Relaxed point defects in Ga4SiO8 (C2/m)

Each is one defect in a periodic cell, named by the atoms that it adds and removes. Nearby atoms may have rearranged, and its site needn't be the most stable one. Unless it was free, the lattice is the bulk crystal's, which may come from another functional.

One interstitial Ca atom (CaGa24O48Si6, charge +2), loosely relaxed in r2SCAN:
79
Lattice="-6.1473 7.3555 0.0017 5.4975 2.9422 -7.5138 -6.7971 0 -7.5104" pbc="T T T"
Si -7.442 10.28 -15.01
O -2.411 4.405 -14.439
O -0.608 2.946 -13.452
O -4.334 5.821 -12.875
Ga -3.307 7.357 -12.927
O -4.363 8.824 -12.779
Ga -3.15 4.408 -12.699
Ga -6.263 8.814 -12.352
Ga -6.274 5.888 -12.283
O -2.076 7.344 -11.519
O -8.205 8.822 -11.524
O -1.96 4.404 -11.414
O 0.09 2.932 -11.028
O -6.034 4.399 -10.978
O -6.029 7.352 -10.981
Ga -7.987 7.353 -10.172
Ga -1.838 8.828 -10.175
Ga -1.834 2.912 -10.133
Ga -1.84 5.902 -10.135
O -3.738 2.937 -9.753
O -3.743 5.869 -9.767
Ga 1.321 2.885 -9.707
O -9.871 7.365 -9.702
O -3.728 8.81 -9.711
Ga -4.79 4.405 -9.557
Ga -4.79 7.34 -9.569
Ga -4.788 1.469 -9.548
O -7.509 5.883 -9.056
O -7.592 2.929 -9.021
O -1.401 4.408 -9.027
O -1.355 7.353 -9.039
O -7.477 8.82 -9.041
O -5.785 1.475 -7.994
O 0.46 2.948 -8.038
O -5.751 4.392 -7.997
O 0.453 5.884 -8.042
O -5.724 7.335 -7.987
Si -6.799 2.966 -7.498
Si -0.771 4.404 -7.479
Si -6.803 5.885 -7.496
Si -0.637 7.377 -7.491
Si -6.767 8.783 -7.486
Ca 2.138 4.419 -7.334
O -1.683 2.947 -6.977
O -7.866 4.424 -6.998
O -1.688 5.861 -6.971
O -7.841 7.369 -6.994
O -1.699 8.795 -6.981
O 0.162 4.409 -6
O 0.124 7.332 -5.964
O 0.117 1.483 -5.946
O -6.118 2.934 -5.936
O -6.089 5.889 -5.938
Ga -2.666 2.945 -5.415
O 2.464 2.993 -5.363
Ga -2.68 5.884 -5.402
Ga -8.795 7.344 -5.426
Ga -2.653 8.818 -5.408
O -3.697 1.466 -5.254
O -3.73 4.409 -5.281
O -3.715 7.36 -5.251
Ga -5.572 1.469 -4.852
Ga 0.53 2.927 -4.774
Ga -5.634 4.424 -4.835
Ga -5.605 7.351 -4.81
O -1.409 2.947 -4.02
O -1.395 5.871 -4.032
O -7.562 7.368 -4.009
O -5.415 2.95 -3.516
O -5.405 5.889 -3.45
O 0.76 1.472 -3.446
Ga -1.178 1.468 -2.683
Ga -1.198 4.415 -2.653
O -3.13 1.474 -2.152
Ga -4.187 2.997 -2.196
O -3.09 4.428 -2.224
Ga -4.138 5.905 -2.063
O -6.944 7.365 -1.501
O -5.097 5.912 -0.49

One interstitial Ca atom (CaGa24O48Si6), loosely relaxed in r2SCAN:
79
Lattice="-6.1473 7.3555 0.0017 5.4975 2.9422 -7.5138 -6.7971 0 -7.5104" pbc="T T T"
O -2.253 4.352 -14.481
O -0.582 2.909 -13.421
O -4.367 5.656 -12.867
Ga -3.319 7.136 -12.815
O -4.355 8.663 -12.663
Ca -2.84 3.015 -12.583
Ga -6.213 5.911 -12.281
Ga -6.269 8.793 -12.251
Ga -0.025 4.424 -12.2
O -1.983 7.327 -11.533
O -1.834 4.448 -11.373
O -8.06 8.823 -11.302
O -5.991 4.384 -10.99
O 0.203 2.91 -10.922
O -5.971 7.317 -10.908
Ga -1.747 5.896 -10.157
Ga -7.936 7.361 -10.06
Ga -1.717 2.96 -10.029
O -3.718 2.954 -9.917
Ga -4.725 1.456 -9.666
O -3.736 5.911 -9.654
O -3.625 8.903 -9.74
Ga 1.481 3.03 -9.612
O -9.842 7.318 -9.643
Ga -4.7 7.43 -9.597
Ga -4.774 4.422 -9.549
O -7.472 2.879 -9.035
O -7.198 5.86 -8.996
O -1.463 7.405 -9.017
O -1.53 4.477 -8.923
O -7.5 8.793 -8.841
O 0.406 3.186 -8.074
O -5.625 1.42 -8.022
O -5.696 4.211 -7.961
O 0.218 6.008 -7.969
O -5.226 8.031 -7.903
Si -6.677 0.051 -7.539
Si -0.469 1.813 -7.509
Si -6.68 2.812 -7.463
Si -0.799 4.613 -7.425
Si -0.765 7.415 -7.435
Si -6.984 5.584 -7.335
Ga 2.525 4.739 -7.103
O -1.681 3.074 -6.959
O -7.955 6.891 -6.956
O -1.858 8.785 -6.97
O -7.857 4.184 -6.918
O -1.844 6.002 -6.914
Ga -3.725 8.582 -6.844
O 2.045 2.891 -6.058
O -5.93 5.796 -6.022
O -0.162 1.463 -5.92
O -5.938 2.877 -5.9
O -0.032 4.528 -5.909
O 0.019 7.379 -5.888
O -3.655 1.401 -5.373
Ga -2.639 2.918 -5.371
Ga -8.822 7.215 -5.407
O -3.799 7.455 -5.364
Ga -2.65 6.023 -5.253
O -3.603 4.452 -5.165
Ga 0.495 2.986 -4.859
Ga -5.483 4.35 -4.764
Ga -5.652 7.302 -4.842
O -7.476 7.297 -4.065
O -1.347 2.98 -4.016
O -1.39 5.915 -3.884
O 0.803 1.478 -3.537
O -5.319 5.876 -3.448
O -5.222 2.981 -3.316
Ga -1.112 1.468 -2.728
Ga -7.256 5.885 -2.694
O -3.017 1.489 -2.623
Ga -1.111 4.397 -2.622
O -2.972 4.438 -2.026
Ga -4.116 5.845 -2.001
Ga -3.928 2.883 -1.768
O -6.818 7.371 -1.556
O -5.137 5.906 -0.447

One interstitial Ca atom (CaGa24O48Si6, charge +1, atomic moments summing to 0.8 μB), loosely relaxed in r2SCAN:
79
Lattice="-6.1473 7.3555 0.0017 5.4975 2.9422 -7.5138 -6.7971 0 -7.5104" pbc="T T T"
O -2.314 4.355 -14.49
O -0.607 2.911 -13.416
O -4.372 5.671 -12.85
Ga -3.329 7.165 -12.824
O -4.314 8.719 -12.693
Ca -2.851 2.917 -12.553
Ga -0.063 4.413 -12.26
Ga -6.237 5.897 -12.275
Ga -6.227 8.798 -12.262
O -2.034 7.339 -11.5
O -1.841 4.418 -11.39
O -8.003 8.811 -11.34
O -6.003 4.375 -10.982
O 0.257 2.916 -10.928
O -5.926 7.313 -10.934
Ga -1.815 5.879 -10.17
Ga -7.952 7.363 -10.109
Ga -1.686 2.952 -10.038
O -3.709 2.96 -9.921
O -9.846 7.35 -9.683
Ga -4.736 1.483 -9.618
O -3.731 5.902 -9.634
Ga -4.732 7.403 -9.566
Ga 1.434 2.977 -9.543
Ga -4.775 4.414 -9.545
O -3.586 8.875 -9.419
O -1.31 7.356 -9.051
O -7.48 2.904 -9.026
O -7.278 5.885 -9.012
O -1.459 4.468 -8.948
O -7.504 8.794 -8.906
O -5.656 1.436 -7.995
O 0.356 3.086 -8.015
O -5.728 4.282 -7.957
O 0.4 5.905 -7.968
O -5.323 7.906 -7.862
Si -0.582 1.631 -7.461
Si -6.719 2.835 -7.473
Si -12.862 7.367 -7.528
Si -0.73 4.507 -7.446
Si -6.965 5.643 -7.363
Si -0.675 7.387 -7.446
O -1.724 3.01 -6.961
O -1.737 5.985 -6.954
O -7.814 7.127 -6.989
Ga -3.706 8.593 -6.995
O -1.801 8.795 -7.008
O -7.9 4.278 -6.936
Ga 2.512 4.636 -6.946
O 2.086 2.884 -6.104
O -6.004 5.828 -5.986
O -0.143 1.472 -5.852
O -6.006 2.901 -5.916
O -0.015 4.478 -5.9
O 0.088 7.368 -5.91
O -3.775 7.486 -5.464
Ga -2.669 2.958 -5.379
Ga -8.782 7.273 -5.427
O -3.661 1.426 -5.29
Ga -2.635 6.051 -5.335
O -3.622 4.499 -5.216
Ga 0.482 2.965 -4.836
Ga -5.507 4.387 -4.818
Ga -5.608 7.334 -4.824
O -1.407 2.965 -3.98
O -7.529 7.312 -4.005
O -1.381 5.921 -3.937
O 0.815 1.491 -3.514
O -5.32 5.896 -3.473
O -5.257 2.992 -3.445
Ga -1.13 1.471 -2.698
Ga -7.24 5.878 -2.674
Ga -1.135 4.405 -2.631
O -3.018 1.499 -2.218
O -3.004 4.451 -2.069
Ga -4.084 2.981 -2.017
Ga -4.115 5.89 -2.024
O -6.775 7.367 -1.567
O -5.089 5.904 -0.443
